Relaxed structures: amorphous Fe75P19B6

A learned potential made each cell by melting and quenching, and DFT then relaxed it at 0 K.

A cell of the glass, with its volume free (B6Fe73P18), relaxed in r2SCAN:
97
Lattice="10.3543 0 0 0 10.3543 0 0 0 10.3543" pbc="T T T"
Fe 0.728 10.323 0.046
Fe 8.9 4.585 0.081
Fe 1.115 5.342 0.091
Fe 6.734 3.643 0.474
P 5.253 1.9 0.753
P 8.928 9.896 0.751
Fe 3.232 6.541 0.985
P 1.863 1.427 1.243
Fe 0.414 3.372 1.216
Fe 3.394 3.529 1.19
Fe 7.16 6.141 1.29
Fe 7.359 1.093 1.393
Fe 2.669 9.211 1.644
Fe 5.404 10.021 1.632
Fe 5.242 7.622 1.941
Fe 9.81 5.774 2.045
P 1.34 7.068 1.954
Fe 10.069 1.044 2.187
Fe 8.629 3.399 2.342
Fe 3.757 1.294 2.404
Fe 7.717 8.867 2.421
Fe 0.142 8.953 2.415
Fe 2.05 4.978 2.655
Fe 5.877 2.652 2.829
Fe 4.65 5.488 2.819
P 6.871 4.628 3.001
Fe 1.608 2.501 3.144
B 0.162 4.096 3.268
P 8.248 1.462 3.402
Fe 2.83 7.495 3.639
Fe 3.726 3.506 3.783
P 9.073 7.481 3.766
P 5.847 8.66 3.798
Fe 1.486 0.061 3.899
Fe 3.902 9.787 3.877
Fe 6.508 0.35 3.968
Fe 6.938 6.649 3.972
Fe 0.622 6.181 4.19
B 3.079 1.548 4.302
Fe 8.825 4.901 4.368
Fe 9.14 10.023 4.403
Fe 9.914 2.377 4.73
Fe 5.001 1.834 5.012
Fe 7.473 2.83 5.011
Fe 1.441 4.048 5.024
B 1.572 1.88 5.121
Fe 5.718 4.601 5.093
Fe 3.275 5.489 5.152
Fe 0.456 8.503 5.159
Fe 4.758 7.342 5.369
Fe 7.315 8.397 5.59
P 2.672 8.846 5.606
Fe 5.225 9.646 5.965
Fe 2.943 0.698 6.128
Fe 9.218 6.818 6.057
Fe 0.361 0.415 6.267
P 6.703 1.086 6.28
Fe 3.768 3.344 6.335
Fe 1.622 6.738 6.415
P 0.06 4.837 6.519
P 6.841 6.258 6.463
P 9.068 9.251 6.706
Fe 8.239 4.435 6.877
Fe 1.135 2.575 6.97
B 3.677 6.899 7.035
Fe 8.583 1.919 7.309
Fe 6.245 3.167 7.335
Fe 4.857 5.288 7.42
Fe 4.89 1.003 7.723
Fe 2.11 4.668 7.729
Fe 3.646 8.99 7.699
Fe 7.013 9.822 7.726
Fe 0.626 8.48 7.861
P 3.093 2.174 8.048
Fe 5.62 7.613 7.952
Fe 8.209 7.626 8.119
Fe 1.916 0.308 8.235
Fe 10.247 6.171 8.409
P 0.081 1.475 8.601
Fe 10.045 3.739 8.623
Fe 7.193 5.479 8.846
Fe 2.679 6.829 8.753
B 7.876 3.401 8.883
B 5.404 9.681 8.927
Fe 9.092 10.052 8.864
Fe 6.763 1.413 9.302
Fe 4.737 3.232 9.256
P 2.333 8.896 9.594
Fe 1.779 2.737 9.684
P 3.273 4.878 9.701
Fe 3.754 0.517 9.961
Fe 4.445 8.391 10.143
Fe 8.958 2.077 10.239
Fe 5.264 5.947 10.184
P 8.798 6.806 10.19
Fe 6.952 8.454 10.188
Fe 0.493 7.791 10.331

A cell of the glass, with its volume free (B6Fe77P20), relaxed in r2SCAN:
103
Lattice="10.5623 0 0 0 10.5623 0 0 0 10.5623" pbc="T T T"
Fe 1.641 3.908 0.073
P 8.19 5.564 0.082
Fe 6.192 6.714 0.127
Fe 5.136 2.149 0.187
Fe 4.151 8.427 0.297
P 0.426 1.927 0.543
Fe 9.855 10.33 0.494
Fe 7.411 3.295 0.621
Fe 9.822 3.953 0.638
B 4.139 6.189 0.588
Fe 7.221 0.484 0.861
Fe 2.713 1.953 1.031
Fe 2.136 9.763 1.121
B 0.974 5.381 1.3
Fe 5.67 4.743 1.537
Fe 9.91 6.612 1.463
Fe 8.516 8.604 1.464
Fe 4.582 0.251 1.683
Fe 9 1.991 1.84
B 4.3 3.19 1.781
Fe 2.167 7.324 1.841
Fe 6.021 8.924 1.922
Fe 2.958 4.859 2.016
P 0.159 8.853 2.099
Fe 7.523 6.405 2.241
Fe 4.736 6.868 2.386
Fe 0.506 0.647 2.51
Fe 6.213 2.182 2.514
Fe 0.814 3.322 2.553
Fe 8.316 0.014 3.031
P 2.675 0.312 3.071
Fe 3.835 8.894 3.296
Fe 3.406 2.315 3.385
Fe 0.778 5.779 3.385
B 6.008 5.764 3.498
P 9.132 5.61 3.643
Fe 7.333 4.093 3.723
P 7.368 8.517 3.664
Fe 9.521 7.971 3.765
P 9.783 1.883 3.927
Fe 4.733 4.161 3.853
Fe 2.974 6.477 4.028
Fe 1.391 9.27 3.953
Fe 5.951 10.259 4.013
Fe 2.261 4.082 4.457
P 5.289 1.882 4.626
Fe 1.31 1.535 4.803
Fe 7.667 1.843 4.788
Fe 10.204 3.939 4.781
Fe 7.473 6.62 4.772
Fe 5.088 7.235 4.873
Fe 9.906 10.301 4.983
B 6.003 5.216 5.157
Fe 3.344 0.179 5.314
B 4.714 9.219 5.395
P 0.385 8.096 5.555
Fe 9.725 6.335 5.781
Fe 2.804 8.234 5.756
Fe 1.494 5.957 5.969
Fe 3.6 2.528 6.11
Fe 3.856 5.298 6.066
Fe 6.708 8.721 6.055
Fe 5.87 3.442 6.231
Fe 7.965 4.594 6.253
P 8.011 0.087 6.381
Fe 5.698 0.447 6.383
Fe 1.36 3.497 6.571
P 9.56 3.028 6.82
Fe 1.2 9.838 6.761
Fe 5.961 6.039 7.042
P 7.99 6.937 6.972
Fe 9.205 8.812 7.02
P 1.75 1.382 7.171
Fe 9.989 0.883 7.44
Fe 7.625 2.13 7.417
Fe 4.625 8.531 7.408
P 10.467 5.187 7.574
P 2.838 7.016 7.676
Fe 3.582 0.196 7.79
P 4.343 4.171 7.937
Fe 0.618 7.434 7.999
Fe 5.137 2.101 8.261
Fe 2.167 4.939 8.33
Fe 6.655 7.981 8.477
Fe 0.386 3.028 8.781
Fe 8.699 4.06 8.84
P 10.308 9.549 8.818
Fe 7.967 10.251 8.801
Fe 2.865 2.47 8.882
Fe 4.529 6.409 8.976
Fe 2.468 8.912 8.997
Fe 6.291 4.336 9.213
Fe 1.265 0.534 9.361
Fe 5.5 10.361 9.363
P 6.947 1.769 9.475
Fe 8.883 7.755 9.596
Fe 9.133 1.719 9.79
Fe 10.517 5.722 9.77
P 3.476 0.333 10.116
Fe 2.283 6.347 10.233
Fe 3.996 4.242 10.286
P 6.928 8.927 10.444
Fe 0.604 8.206 10.5

A cell of the glass, with its volume free (B6Fe73P18), relaxed in r2SCAN:
97
Lattice="10.3389 0 0 0 10.3389 0 0 0 10.3389" pbc="T T T"
P 4.785 7.216 0.04
B 4.903 0.568 0.146
Fe 2.25 3.284 0.177
B 8.139 9.83 0.444
Fe 9.342 7.848 0.549
Fe 1.661 8.648 0.637
P 0.259 2.303 0.701
Fe 1.785 5.844 0.829
Fe 8.595 3.962 0.93
Fe 10.173 10.241 0.958
Fe 4.544 2.165 1.444
Fe 6.374 0.025 1.47
Fe 4.094 9.461 1.531
Fe 5.618 4.88 1.681
B 8.34 0.558 1.829
Fe 3.65 6.721 1.818
P 10.205 5.68 1.928
Fe 8.035 6.22 1.897
Fe 2.138 1.433 1.961
Fe 7.075 2.266 2.103
Fe 3.272 4.101 2.229
Fe 5.985 7.495 2.196
Fe 8.212 8.827 2.367
Fe 0.225 7.846 2.648
Fe 9.645 1.867 2.703
Fe 0.932 3.8 2.737
P 2.439 8.397 2.771
P 7.331 4.294 2.973
Fe 0.69 10.192 3.321
P 5.699 9.453 3.429
B 3.655 2.283 3.474
Fe 1.861 6.081 3.519
Fe 3.366 0.121 3.676
P 4.297 5.629 3.688
Fe 5.567 1.304 3.75
Fe 7.852 0.22 3.896
Fe 5.351 3.575 3.929
P 8.467 7.142 3.949
Fe 9.237 4.846 3.967
Fe 1.664 2.052 4.211
Fe 4.233 7.817 4.196
Fe 6.496 5.978 4.288
Fe 8.038 2.667 4.353
B 10.148 2.972 4.483
Fe 3.066 3.981 4.771
Fe 9.58 8.931 4.755
Fe 1.812 8.534 4.912
Fe 0.109 6.678 5.127
Fe 6.99 8.469 5.064
Fe 9.814 1.048 5.293
Fe 0.932 4.451 5.414
P 2.103 0.33 5.595
Fe 4.753 9.842 5.62
Fe 4.124 2 5.701
Fe 6.913 1.242 5.94
Fe 2.779 6.258 6.031
Fe 6.988 4.041 6.085
Fe 4.837 5.058 6.073
P 5.257 7.424 6.129
P 8.905 5.446 6.279
Fe 9.263 3.248 6.473
P 8.414 9.902 6.452
Fe 1.189 2.359 6.591
P 1.096 7.556 6.873
Fe 9.024 7.724 6.901
Fe 3.386 8.418 6.988
Fe 0.468 9.812 6.995
Fe 6.969 6.326 7.146
Fe 6.426 8.928 7.513
Fe 3.042 0.498 7.563
P 5.244 0.671 7.56
Fe 2.87 4.341 7.641
Fe 0.542 5.389 7.57
Fe 9.019 1.353 7.808
Fe 6.797 2.415 7.96
P 5.55 4.364 8.226
Fe 4.756 6.564 8.183
P 2.327 2.254 8.534
Fe 8.258 4.347 8.545
P 2.212 9.257 8.845
Fe 8.764 9.493 8.833
Fe 0.185 3.329 8.896
Fe 2.46 6.825 8.897
P 8.372 7.041 8.923
Fe 0.299 7.979 8.947
Fe 0.674 0.742 9.184
Fe 4.475 2.273 9.169
Fe 4.559 9.222 9.248
Fe 6.635 0.389 9.398
B 1.631 4.916 9.354
Fe 9.982 5.597 9.939
Fe 6.747 5.786 10.033
Fe 4.027 4.872 10.085
Fe 2.889 0.576 10.246
Fe 8.509 1.637 10.243
Fe 6.406 3.283 10.229
Fe 6.848 8.252 10.271

A cell of the glass, with its volume free (B6Fe77P20), relaxed in r2SCAN:
103
Lattice="10.5531 0 0 0 10.5531 0 0 0 10.5531" pbc="T T T"
Fe 7.751 4.76 0.074
Fe 7.231 7.692 0.08
Fe 3.611 2.411 0.192
P 9.655 2.795 0.19
Fe 0.943 7.078 0.157
P 2.248 4.283 0.261
Fe 7.603 1.773 0.418
Fe 10.516 4.732 0.624
P 8.297 10.128 0.733
Fe 4.935 8.632 0.917
Fe 9.589 8.435 1.098
Fe 5.083 0.741 1.157
Fe 5.848 5.97 1.165
Fe 1.094 9.626 1.323
B 6.535 9.844 1.598
P 2.625 7.889 1.657
Fe 5.78 3.299 1.774
Fe 2.043 1.18 1.939
Fe 9.637 0.949 2.027
Fe 2.184 5.575 1.972
Fe 8.557 6.033 2.033
Fe 8.54 3.41 2.147
Fe 3.048 3.244 2.341
Fe 6.88 7.825 2.498
Fe 6.802 1.305 2.689
Fe 0.453 3.03 2.737
P 0.121 5.369 2.812
Fe 4.414 7.165 2.778
Fe 0.616 7.633 2.831
P 4.192 4.99 2.974
P 4.242 1.135 3.178
Fe 6.564 5.194 3.321
P 8.998 7.902 3.368
Fe 2.768 9.657 3.389
Fe 5.357 9.668 3.393
Fe 7.893 9.915 3.359
P 0.67 0.924 3.769
P 7.277 3.106 4.017
Fe 2.484 6.641 4.038
Fe 9.004 1.632 4.222
Fe 4.939 3.108 4.162
Fe 10.172 9.559 4.321
Fe 2.634 2.011 4.443
Fe 9.257 4.402 4.398
Fe 1.615 4.456 4.515
P 5.764 7.538 4.462
Fe 7.759 6.693 4.778
P 1.453 8.364 5.008
Fe 4.462 5.665 5.128
Fe 10.272 6.732 5.07
Fe 6.617 1.202 5.248
B 8.281 10.359 5.293
Fe 3.793 8.298 5.351
Fe 0.53 2.533 5.499
Fe 4.286 0.301 5.576
Fe 1.728 10.513 5.598
Fe 6.612 4.396 5.747
Fe 6.385 9.354 5.689
Fe 9.902 0.547 6.244
Fe 8.676 8.436 6.346
Fe 1.857 6.41 6.384
B 2.697 1.507 6.468
Fe 8.732 3.076 6.468
Fe 0.075 4.764 6.504
Fe 4.607 2.714 6.555
P 8.493 5.589 6.596
Fe 6.062 7.042 6.748
Fe 2.228 3.532 6.959
Fe 0.427 8.934 6.985
B 4.734 8.936 7.013
P 4.86 5.006 7.215
Fe 7.913 0.112 7.342
P 6.849 2.077 7.451
B 0.136 3.005 7.581
Fe 5.415 0.245 7.714
Fe 3.779 7.019 7.664
Fe 2.898 9.783 7.698
Fe 1.058 1.06 7.822
Fe 10.168 6.844 7.941
P 6.932 8.778 8.024
Fe 6.942 4.264 8.182
B 9.848 10.483 8.226
Fe 3.399 1.725 8.382
Fe 7.847 6.646 8.512
P 1.778 7.505 8.486
Fe 9.076 1.94 8.606
Fe 9.465 4.456 8.711
Fe 1.358 5.163 8.757
Fe 3.64 4.163 8.89
Fe 5.018 8.517 9.029
Fe 8.83 8.966 9.173
Fe 5.595 6.168 9.271
Fe 5.707 2.102 9.401
Fe 0.603 9.232 9.371
Fe 1.139 2.793 9.521
P 4.268 0.045 9.75
Fe 6.557 10.244 9.921
Fe 2.092 0.541 10.115
Fe 2.873 8.755 10.107
Fe 10.232 0.616 10.269
P 5.487 4.155 10.265
Fe 3.381 6.393 10.293
P 9.302 6.503 10.273
